Relaxed structures from a DFT study of the reaction MoO2Cl2* → MoOCl2* + O* on Mo(110) precovered with 10.7 NH per nm²

They can include metastable forms and reference structures, such as a clean host or a free molecule. Learned potentials proposed many of the starting structures, and made any amorphous part.

A slab (H12Mo64N12), relaxed in rev-vdW-DF2 with the first 32 atoms held:
88
Lattice="10.9074 0 0 -3.6358 10.2836 0 0 0 25" pbc="T T F"
Mo 0 0 6
Mo 2.727 0 6
Mo 5.454 0 6
Mo 8.181 0 6
Mo -0.909 2.571 6
Mo 1.818 2.571 6
Mo 4.545 2.571 6
Mo 7.272 2.571 6
Mo -1.818 5.142 6
Mo 0.909 5.142 6
Mo 3.636 5.142 6
Mo 6.363 5.142 6
Mo -2.727 7.713 6
Mo 0 7.713 6
Mo 2.727 7.713 6
Mo 5.454 7.713 6
Mo 0.909 1.285 8.226
Mo 3.636 1.285 8.226
Mo 6.363 1.285 8.226
Mo 9.089 1.285 8.226
Mo 0 3.856 8.226
Mo 2.727 3.856 8.226
Mo 5.454 3.856 8.226
Mo 8.181 3.856 8.226
Mo -0.909 6.427 8.226
Mo 1.818 6.427 8.226
Mo 4.545 6.427 8.226
Mo 7.272 6.427 8.226
Mo -1.818 8.998 8.226
Mo 0.909 8.998 8.226
Mo 3.636 8.998 8.226
Mo 6.363 8.998 8.226
Mo 0.013 0.015 10.425
Mo 8.161 0.082 10.416
Mo 4.533 2.593 10.429
Mo 7.238 2.641 10.422
Mo 9.965 2.578 10.431
Mo 6.34 5.202 10.445
Mo 5.447 7.783 10.423
Mo 5.42 0.044 10.457
Mo 1.837 2.516 10.47
Mo 3.591 5.144 10.495
Mo 9.069 5.142 10.465
Mo 2.687 7.748 10.494
Mo 8.17 7.717 10.46
Mo -0.871 10.23 10.463
Mo 0.914 5.101 10.556
Mo 0.01 7.679 10.56
Mo 0.83 1.202 12.555
Mo 9.083 1.3 12.591
Mo 4.427 6.771 12.633
Mo 3.489 9.325 12.574
Mo 6.299 1.641 12.657
Mo 0 3.712 12.71
Mo 5.394 4.197 12.672
Mo -2.012 8.942 12.713
Mo 6.191 9.111 12.667
Mo 3.705 0.834 12.783
Mo 2.881 3.403 12.786
Mo 8.141 3.922 12.765
Mo -1.028 6.289 12.787
Mo 7.136 6.531 12.775
Mo 1.891 5.915 12.993
Mo 0.914 8.484 12.955
N 2.836 7.693 13.704
N 1.945 10.232 13.683
N 4.614 2.506 13.78
N 3.799 5.12 13.762
N 7.826 2.199 13.95
N -1.283 4.605 14.014
N 6.805 4.886 14.018
N -2.311 7.327 14.003
N 5.789 7.587 13.988
N -0.581 9.575 14.026
N 1.421 4.128 14.081
N 0.433 6.863 14.13
H 2.859 7.764 14.733
H 1.94 10.249 14.715
H 4.681 2.518 14.809
H 3.833 5.077 14.792
H 7.861 2.198 14.977
H -1.253 4.634 15.041
H 6.802 4.909 15.044
H -2.322 7.371 15.03
H 5.746 7.597 15.014
H -0.708 9.484 15.043
H 1.298 4.154 15.101
H 0.236 6.849 15.14
